Relaxed surfaces of AlPtTa6 (Pm-3)

Miller indices refer to the conventional cell with roughly a = 5.2 Å. A slab's termination, or an adsorbate's site, needn't be the most stable one. Unless it was free, the lattice is the bulk crystal's, which may come from another functional.

A (111) slab (4 Al, 4 Pt and 24 Ta atoms), relaxed in r2SCAN with the first 12 atoms held:
32
Lattice="7.3089 0 0 3.6545 6.3297 0 0 0 26.092" pbc="T T F"
Ta 4.571 0.529 11.177
Ta 1.827 2.106 11.177
Ta 4.565 3.694 11.177
Pt 0 0 11.926
Ta 6.398 2.636 12.674
Ta 9.136 4.223 12.674
Ta 6.392 5.8 12.674
Al 3.654 2.11 13.418
Ta 8.219 1.584 14.161
Ta 4.571 4.749 14.161
Ta 9.136 6.326 14.161
Pt 7.309 4.22 14.91
Al 0 0 7.655
Ta 8.437 2.769 8.366
Ta 5.489 3.969 8.366
Ta 8.002 5.922 8.366
Pt 3.654 2.11 9.021
Ta 6.461 1.627 9.705
Ta 9.979 4.782 9.705
Ta 5.488 6.251 9.705
Al 7.309 4.22 10.476
Ta 2.676 0.493 15.743
Ta 5.544 2.071 15.743
Ta 2.743 3.766 15.743
Al 0 0 16.306
Ta 8.117 2.552 17.09
Ta 5.461 4.354 17.09
Ta 8.349 5.753 17.09
Pt 3.654 2.11 17.856
Ta 1.638 0.328 18.463
Ta 6.206 1.255 18.463
Ta 3.119 4.747 18.463

A (111) slab (8 Al, 8 Pt and 48 Ta atoms), relaxed in r2SCAN:
64
Lattice="7.3089 0 0 0 12.6594 0 0 0 26.8354" pbc="T T F"
Al 7.302 0.015 7.667
Ta 2.996 0.416 8.373
Ta 5.4 2.351 8.354
Ta 2.525 3.409 8.385
Ta 6.762 6.881 8.368
Ta 1.673 8.781 8.384
Ta 6.216 9.805 8.36
Pt 7.278 4.24 8.98
Pt 3.676 10.53 9.017
Ta 5.464 0.086 9.739
Ta 0.992 1.544 9.72
Ta 4.48 4.653 9.726
Ta 1.808 6.46 9.73
Ta 0.825 11.035 9.735
Ta 4.692 7.877 9.752
Al 3.652 2.092 10.5
Al 0.001 8.456 10.521
Ta 6.34 2.622 11.129
Ta 1.882 4.188 11.096
Ta 6.399 5.875 11.093
Ta 2.684 8.935 11.111
Ta 5.527 10.514 11.144
Ta 2.741 12.176 11.146
Pt 7.308 0.003 11.947
Pt 3.654 6.326 11.936
Ta 4.573 0.527 12.686
Ta 1.813 2.101 12.682
Ta 4.569 3.697 12.67
Ta 0.924 6.855 12.679
Ta 5.481 8.439 12.69
Ta 0.909 10.028 12.704
Al 7.308 4.226 13.406
Al 3.656 10.543 13.429
Ta 6.39 1.583 14.15
Ta 2.746 4.742 14.132
Ta 5.482 6.331 14.146
Ta 1.842 0.009 14.153
Ta 2.731 7.914 14.156
Ta 6.394 11.073 14.165
Pt 3.656 2.107 14.888
Pt 0 8.443 14.9
Ta 0.913 2.593 15.689
Ta 5.436 4.256 15.691
Ta 0.97 5.835 15.725
Ta 4.564 8.894 15.742
Ta 1.773 10.581 15.739
Ta 4.623 12.148 15.706
Al 0.003 0.018 16.336
Al 3.653 6.313 16.314
Ta 2.663 0.566 17.116
Ta 5.5 2.024 17.096
Ta 2.829 3.734 17.1
Ta 6.272 6.892 17.083
Ta 1.847 8.31 17.106
Ta 6.483 10.116 17.11
Pt 7.287 4.239 17.818
Pt 3.685 10.529 17.856
Ta 0.659 1.694 18.462
Ta 4.748 4.964 18.475
Ta 1.982 5.988 18.451
Ta 4.202 7.889 18.467
Ta 1.13 11.361 18.451
Ta 5.564 12.419 18.481
Al 3.661 2.095 19.168

A (100) slab (3 Al, 3 Pt and 18 Ta atoms), relaxed in r2SCAN with the first 8 atoms held:
24
Lattice="5.1682 0 0 0 5.1682 0 0 0 29.108" pbc="T T F"
Ta 0 2.584 12.618
Ta 1.297 0 13.906
Ta 3.872 0 13.906
Pt 2.584 2.584 13.906
Ta 0 2.584 15.193
Al 0 0 16.49
Ta 2.584 1.297 16.49
Ta 2.584 3.872 16.49
Ta 0 2.584 7.546
Pt 2.584 2.584 8.613
Ta 1.265 0 8.817
Ta 3.903 0 8.817
Ta 0 2.584 10.017
Al 0 0 11.331
Ta 2.584 1.29 11.29
Ta 2.584 3.878 11.29
Ta 0 2.584 17.843
Pt 2.584 2.584 19.026
Ta 1.297 0 19.057
Ta 3.872 0 19.057
Ta 0 2.584 20.575
Ta 2.584 1.285 21.443
Ta 2.584 3.883 21.443
Al 0 0 21.687

A (201) slab (10 Al, 10 Pt and 60 Ta atoms), relaxed in r2SCAN:
80
Lattice="5.1682 0 0 0 23.1128 0 0 0 26.4564" pbc="T T F"
Pt 2.584 1.297 7.75
Ta 2.584 7.944 8.265
Ta 2.584 19.521 8.257
Al 0 9.237 8.521
Al 0 20.814 8.531
Ta 0 0.776 8.581
Ta 0 12.428 8.629
Ta 0 6.436 8.66
Ta 0 18.022 8.66
Ta 1.258 15.045 8.848
Ta 3.911 15.045 8.848
Ta 1.263 3.495 8.865
Ta 3.905 3.495 8.865
Ta 2.584 10.321 9.232
Ta 2.584 21.923 9.199
Pt 2.584 5.735 9.734
Pt 2.584 17.283 9.703
Ta 2.584 12.758 10.197
Ta 2.584 1.114 10.403
Ta 0 11.01 10.805
Ta 0 22.557 10.834
Ta 0 5.152 10.926
Ta 1.289 8.104 10.884
Ta 3.879 8.104 10.884
Ta 0 16.724 10.914
Ta 1.291 19.667 10.879
Ta 3.877 19.667 10.879
Al 0 2.275 11.019
Al 0 13.853 10.999
Ta 2.584 3.434 11.573
Ta 2.584 15.001 11.578
Pt 2.584 10.435 12.018
Pt 2.584 21.946 12.035
Ta 2.584 5.805 12.62
Ta 2.584 17.377 12.589
Ta 0 9.786 13.103
Ta 0 21.352 13.136
Al 0 6.934 13.228
Ta 1.298 12.709 13.199
Ta 3.87 12.709 13.199
Al 0 18.49 13.228
Ta 1.298 1.158 13.257
Ta 3.87 1.158 13.257
Ta 0 15.628 13.32
Ta 0 4.081 13.353
Ta 2.584 8.063 13.836
Ta 2.584 19.603 13.868
Pt 2.584 3.433 14.438
Pt 2.584 15.034 14.421
Ta 2.584 10.434 14.884
Ta 2.584 21.98 14.878
Al 0 11.592 15.437
Al 0 0.015 15.457
Ta 0 8.715 15.53
Ta 0 20.257 15.542
Ta 1.289 5.764 15.572
Ta 3.879 5.764 15.572
Ta 0 14.424 15.623
Ta 1.291 17.313 15.578
Ta 3.877 17.313 15.578
Ta 0 2.858 15.651
Ta 2.584 12.754 16.054
Ta 2.584 1.11 16.259
Pt 2.584 8.133 16.722
Pt 2.584 19.697 16.754
Ta 2.584 3.547 17.225
Ta 2.584 15.058 17.258
Ta 1.263 10.372 17.592
Ta 3.905 10.372 17.592
Ta 1.258 21.935 17.608
Ta 3.911 21.935 17.608
Ta 0 1.44 17.827
Ta 0 7.432 17.796
Ta 0 18.959 17.796
Al 0 4.631 17.936
Ta 0 13.092 17.875
Al 0 16.167 17.926
Ta 2.584 5.924 18.192
Ta 2.584 17.459 18.2
Pt 2.584 12.571 18.706

A (211) slab (5 Al, 5 Pt and 30 Ta atoms), relaxed in r2SCAN:
40
Lattice="7.3089 0 0 0 8.9515 0 0 0 24.3982" pbc="T T F"
Ta 4.791 8.397 7.706
Ta 2.566 3.936 7.776
Ta 1.997 0.515 8.003
Al 7.254 2.851 7.988
Ta 5.423 5.014 8.039
Pt 0.053 7.452 8.142
Ta 4.436 2.232 8.554
Ta 2.868 6.793 8.602
Ta 0.878 5.255 9.485
Ta 6.34 0.745 9.648
Ta 1.83 2.193 10.013
Ta 5.388 6.721 10.028
Al 3.673 0.011 10.164
Pt 3.645 4.466 10.172
Ta 6.387 3.729 10.587
Ta 0.987 8.276 10.614
Ta 4.565 2.25 11.639
Ta 2.734 6.697 11.658
Pt 0 1.492 12.199
Ta 1.781 3.734 12.16
Al 0 5.968 12.199
Ta 5.528 8.201 12.239
Ta 4.575 5.238 12.74
Ta 2.744 0.734 12.759
Ta 6.321 3.66 13.784
Ta 0.922 8.206 13.811
Al 3.636 2.972 14.234
Pt 3.664 7.469 14.226
Ta 5.479 0.791 14.385
Ta 1.921 5.215 14.37
Ta 0.968 2.239 14.75
Ta 6.431 6.68 14.913
Ta 2.873 0.752 15.844
Ta 4.441 5.142 15.797
Pt 7.256 4.484 16.256
Al 0.055 0.133 16.41
Ta 5.312 2.469 16.395
Ta 1.886 6.921 16.359
Ta 4.743 7.999 16.622
Ta 2.518 3.538 16.692

A (110) slab (6 Al, 6 Pt and 36 Ta atoms), relaxed in r2SCAN with the first 20 atoms held:
48
Lattice="7.3089 0 0 0 10.3363 0 0 0 25.8697" pbc="T T F"
Ta 4.565 0 11.111
Ta 6.392 2.584 11.104
Ta 4.565 5.168 11.111
Ta 6.392 7.752 11.104
Al 0 0 12.021
Pt 3.654 2.584 12.021
Al 0 5.168 12.021
Pt 3.654 7.752 12.021
Ta 2.744 0 12.932
Ta 0.917 2.584 12.938
Ta 2.744 5.168 12.932
Ta 0.917 7.752 12.938
Ta 5.482 1.297 13.848
Ta 5.482 3.872 13.848
Ta 5.482 6.465 13.848
Ta 5.482 9.04 13.848
Ta 0.91 0 14.765
Ta 2.738 2.584 14.759
Ta 0.91 5.168 14.765
Ta 2.738 7.752 14.759
Ta 2.372 2.584 7.846
Ta 2.372 7.752 7.846
Al 3.648 0 8.42
Al 3.648 5.168 8.42
Pt 7.2 2.584 8.583
Pt 7.2 7.752 8.583
Ta 6.523 0 9.265
Ta 4.516 2.584 9.259
Ta 6.523 5.168 9.265
Ta 4.516 7.752 9.259
Ta 1.849 1.284 10.262
Ta 1.849 3.884 10.262
Ta 1.849 6.452 10.262
Ta 1.849 9.053 10.262
Al 3.667 0 15.567
Al 3.667 5.168 15.567
Pt 7.234 2.584 15.737
Pt 7.234 7.752 15.737
Ta 6.247 0 16.538
Ta 6.247 5.168 16.538
Ta 4.577 2.584 16.735
Ta 4.577 7.752 16.735
Ta 1.866 1.263 17.232
Ta 1.866 3.905 17.232
Ta 1.866 6.431 17.232
Ta 1.866 9.073 17.232
Ta 4.15 0 18.178
Ta 4.15 5.168 18.178

A (221) slab (12 Al, 12 Pt and 72 Ta atoms), relaxed in r2SCAN:
96
Lattice="11.5564 0 0 -4.6226 13.8677 0 0 0 25.2423" pbc="T T F"
Ta 7.906 5.929 7.664
Ta 5.567 12.884 7.657
Pt -1.125 7.184 7.757
Ta 7.886 0.5 8.174
Ta 5.541 7.427 8.171
Ta 5.515 4.504 8.441
Al 2.399 4.655 8.389
Ta 3.199 11.442 8.439
Al 0.079 11.56 8.401
Ta -0.362 4.479 8.51
Ta -2.699 11.25 8.569
Ta 10.298 1.487 8.91
Ta 7.953 8.389 8.883
Ta 3.62 0.426 9.239
Ta 8.123 3.791 9.243
Ta 1.257 7.315 9.155
Ta 5.817 10.75 9.208
Pt 5.842 1.937 9.251
Pt 3.485 8.852 9.26
Ta 1.146 2.308 9.583
Ta -1.158 9.198 9.573
Ta -4.107 13.135 9.843
Ta -1.818 6.064 10.029
Ta 4.111 6.074 10.085
Ta 1.792 13.015 10.065
Al 6.925 6.144 10.18
Al 4.621 13.089 10.171
Ta 3.438 3.074 10.52
Ta 1.14 10.001 10.522
Ta 8.13 1.682 10.849
Ta 1.152 5.283 10.841
Ta 5.83 8.615 10.821
Ta -1.167 12.219 10.814
Pt -1.138 3.465 10.947
Pt -3.466 10.443 10.945
Ta 5.794 3.866 11.325
Ta 3.482 10.812 11.309
Ta 5.161 0.735 11.748
Ta 2.861 7.679 11.75
Ta 8.687 7.733 11.743
Al 2.307 0.786 11.755
Ta 11.001 0.775 11.754
Al -0.005 7.705 11.769
Ta 8.087 4.607 12.241
Ta 5.792 11.545 12.197
Ta 1.159 3.286 12.544
Ta -1.137 10.212 12.53
Pt 3.466 5.009 12.633
Pt 1.156 11.94 12.61
Ta 5.76 6.737 12.713
Ta 3.463 13.664 12.698
Ta -1.17 5.404 13.046
Ta -3.464 12.342 13.002
Ta 4.084 2.347 13.494
Al 6.938 2.296 13.487
Ta 9.8 2.307 13.488
Al 4.627 9.244 13.473
Ta 7.491 9.216 13.499
Ta 1.762 9.271 13.493
Ta 1.141 6.137 13.933
Ta -1.171 13.083 13.917
Pt 8.089 6.507 14.297
Pt 5.76 13.484 14.296
Ta 1.116 1.399 14.394
Ta 5.789 4.73 14.428
Ta -1.208 8.335 14.421
Ta 3.47 11.666 14.401
Ta 5.807 0.008 14.722
Ta 3.482 6.948 14.72
Al 0.002 3.861 15.071
Al -2.302 10.806 15.062
Ta 2.831 3.935 15.177
Ta 0.511 10.875 15.158
Ta 6.441 10.886 15.214
Ta 8.73 3.815 15.399
Ta 8.099 0.774 15.659
Ta 5.78 7.752 15.669
Pt 3.403 1.144 15.991
Ta 5.625 2.655 16.003
Ta -1.194 6.2 16.034
Pt 1.137 8.098 15.982
Ta -3.5 13.159 15.999
Ta 3.365 9.634 16.087
Ta 10.504 1.595 16.333
Ta 8.226 8.56 16.359
Ta 7.322 5.699 16.673
Ta 4.985 12.47 16.733
Al 4.543 5.389 16.842
Ta 1.423 5.507 16.803
Ta -0.893 12.445 16.802
Al 2.224 12.295 16.854
Ta 1.359 2.582 17.068
Ta -0.918 9.523 17.071
Pt 5.748 9.766 17.485
Ta -0.945 4.066 17.585
Ta -3.284 11.02 17.579

A (210) slab (10 Al, 10 Pt and 60 Ta atoms), relaxed in r2SCAN with the first 30 atoms held:
80
Lattice="5.1682 0 0 0 23.1128 0 0 0 26.4564" pbc="T T F"
Al 0 9.245 11.493
Al 0 20.801 11.493
Ta 0 2.307 12.073
Ta 0 13.864 12.073
Pt 2.584 1.156 12.648
Ta 2.584 4.043 12.644
Ta 1.297 6.934 12.648
Ta 3.872 6.934 12.648
Pt 2.584 12.712 12.648
Ta 2.584 15.599 12.644
Ta 1.297 18.49 12.648
Ta 3.872 18.49 12.648
Ta 2.584 9.825 12.652
Ta 2.584 21.381 12.652
Ta 0 0.004 13.224
Ta 0 11.56 13.224
Al 0 4.623 13.804
Al 0 16.179 13.804
Ta 0 9.241 14.384
Ta 0 20.797 14.384
Ta 1.297 2.311 14.96
Ta 3.872 2.311 14.96
Ta 2.584 5.202 14.964
Pt 2.584 8.089 14.96
Ta 2.584 10.977 14.956
Ta 1.297 13.868 14.96
Ta 3.872 13.868 14.96
Ta 2.584 16.759 14.964
Pt 2.584 19.646 14.96
Ta 2.584 22.533 14.956
Ta 0 0.143 7.613
Ta 2.584 7.307 8.039
Ta 2.584 18.961 8.025
Ta 2.584 1.606 8.099
Pt 2.584 21.898 8.056
Ta 1.339 4.627 8.215
Ta 3.829 4.627 8.215
Pt 2.584 10.246 8.198
Ta 2.584 12.942 8.204
Ta 1.335 16.178 8.261
Ta 3.833 16.178 8.261
Ta 0 9.507 8.677
Ta 0 20.922 8.668
Al 0 2.325 9.236
Al 0 13.826 9.177
Ta 0 7.007 9.582
Ta 0 18.509 9.568
Ta 1.28 0.017 10.333
Ta 3.888 0.017 10.333
Ta 2.584 2.871 10.336
Ta 2.584 8.591 10.297
Ta 2.584 14.422 10.278
Ta 2.584 20.162 10.309
Pt 2.584 5.793 10.421
Ta 1.279 11.584 10.395
Ta 3.889 11.584 10.395
Pt 2.584 17.371 10.423
Ta 0 4.685 10.891
Ta 0 16.229 10.917
Ta 0 6.879 15.493
Ta 0 18.453 15.52
Al 0 11.559 16.016
Al 0 23.107 16.068
Ta 0 4.614 16.738
Ta 0 16.179 16.736
Ta 1.287 9.302 17.138
Ta 3.881 9.302 17.138
Ta 1.311 20.773 17.133
Ta 3.857 20.773 17.133
Ta 2.584 0.679 17.207
Pt 2.584 3.492 17.21
Pt 2.584 15.008 17.179
Ta 2.584 6.366 17.316
Ta 2.584 17.938 17.333
Ta 2.584 12.111 17.39
Ta 0 2.2 17.648
Ta 0 13.714 17.675
Al 0 7.038 18.254
Al 0 18.561 18.283
Ta 0 11.268 18.66

A (312) slab (8 Al, 8 Pt and 48 Ta atoms), relaxed in r2SCAN with the first 24 atoms held:
64
Lattice="8.9515 0 0 -2.9838 11.1645 0 0 0 25.6107" pbc="T T F"
Ta 3.727 2.197 11.252
Ta -0.743 10.567 11.254
Ta 8.208 0.402 11.594
Ta 6.711 5.978 11.599
Pt 1.492 8.772 11.596
Al 5.968 8.772 11.596
Ta 2.24 4.183 11.94
Ta 3.727 6.977 11.938
Ta -0.743 3.39 12.636
Ta 0.743 6.184 12.633
Pt 1.492 1.595 12.977
Al 5.968 1.595 12.977
Ta 5.224 4.389 12.975
Ta 3.727 9.966 12.98
Ta -0.743 8.171 13.322
Ta 0.743 10.964 13.319
Ta 5.224 7.377 14.017
Ta -2.24 10.171 14.015
Ta 3.727 2.788 14.361
Pt -1.492 5.582 14.359
Al 2.984 5.582 14.359
Ta 2.24 8.376 14.356
Ta 8.208 0.993 14.703
Ta 0.743 3.787 14.7
Al 2.883 8.01 7.56
Ta 3.942 5.398 7.723
Pt -1.468 7.928 7.778
Ta 2.435 10.928 7.788
Ta 0.587 5.989 7.858
Ta -0.522 3.223 8.058
Ta 5.011 2.645 8.493
Ta 6.789 5.237 8.636
Al 2.943 0.799 8.825
Pt 7.463 0.844 8.908
Ta 2.257 3.748 8.861
Ta 0.75 9.234 8.87
Ta 5.249 7.332 9.21
Ta -2.459 10.211 9.194
Ta 2.185 6.561 9.86
Ta 3.743 9.355 9.938
Ta 0.777 2.042 10.241
Ta -0.662 7.547 10.246
Al 0.026 4.784 10.282
Pt 4.456 4.787 10.3
Ta 6.729 3.051 10.48
Ta 5.177 0.194 10.555
Ta 5.204 0.123 15.443
Ta 6.717 2.956 15.439
Al -0.02 9.568 15.618
Ta 2.217 1.126 15.659
Pt 4.515 9.558 15.83
Ta 0.752 6.822 15.917
Ta 5.142 4.981 15.991
Ta 6.844 7.767 16.109
Ta 3.712 7.028 16.584
Ta 2.399 4.238 16.718
Ta -0.903 4.901 16.849
Pt 4.495 2.386 16.972
Ta -2.242 10.521 17.039
Al 0.154 2.305 17.121
Ta 6.822 0.791 17.328
Ta 2.175 9.15 17.252
Ta 0.477 11.126 17.814
Ta -0.402 8.472 18.024

A (321) slab (8 Al, 8 Pt and 48 Ta atoms), relaxed in r2SCAN:
64
Lattice="8.9515 0 0 2.9838 11.1645 0 0 0 25.2666" pbc="T T F"
Ta 3.352 8.766 7.689
Ta 5.405 5.957 7.867
Al 5.874 10.406 7.896
Ta 8.394 1.702 7.98
Ta 9.752 7.366 8.04
Pt 10.264 10.394 7.974
Ta 5.065 1.017 8.181
Ta 3.792 3.849 8.284
Ta 9.598 4.43 8.774
Ta 2.288 1.871 8.907
Pt 7.546 6.391 9.138
Ta 6.792 3.487 9.163
Al 2.993 6.354 9.235
Ta 8.2 9.147 9.184
Ta 5.165 8.212 9.482
Ta 3.723 11.02 9.619
Ta 6.717 0.718 10.198
Ta 11.231 8.908 10.251
Ta 5.22 5.175 10.511
Pt 4.485 2.41 10.59
Al 8.973 2.399 10.59
Ta 6.75 10.756 10.55
Ta 2.213 4.191 10.887
Ta 9.705 6.974 10.94
Ta 8.21 4.946 11.527
Ta 6.718 7.75 11.563
Ta 2.247 1.196 11.918
Ta 3.739 6.781 11.974
Pt 4.504 9.563 11.956
Al 8.94 9.571 11.952
Ta 8.215 0.196 12.305
Ta 6.73 2.97 12.285
Ta 5.206 1.017 12.981
Ta 3.721 3.792 12.961
Ta 9.689 2.792 13.349
Al 5.979 5.581 13.314
Pt 10.416 5.589 13.311
Ta 11.18 8.371 13.292
Ta 8.201 7.402 13.704
Ta 6.709 10.206 13.739
Ta 5.215 8.178 14.327
Ta 3.755 10.961 14.38
Al 2.962 1.588 14.677
Pt 7.451 1.577 14.676
Ta 8.169 4.395 14.716
Ta 9.699 9.977 14.755
Ta 3.689 6.244 15.016
Ta 5.218 3.269 15.069
Ta 2.245 4.132 15.647
Ta 9.755 6.94 15.784
Al 2.975 8.798 16.031
Ta 5.143 0.5 16.104
Ta 6.719 6.005 16.082
Pt 7.373 8.761 16.128
Ta 0.696 2.116 16.36
Ta 5.322 10.722 16.492
Ta 8.144 0.139 16.983
Ta 6.87 2.97 17.085
Ta 5.167 7.786 17.226
Ta 3.542 2.285 17.286
Pt 4.655 4.758 17.293
Al 9.045 4.746 17.371
Ta 9.514 9.195 17.4
Ta 2.615 6.386 17.577
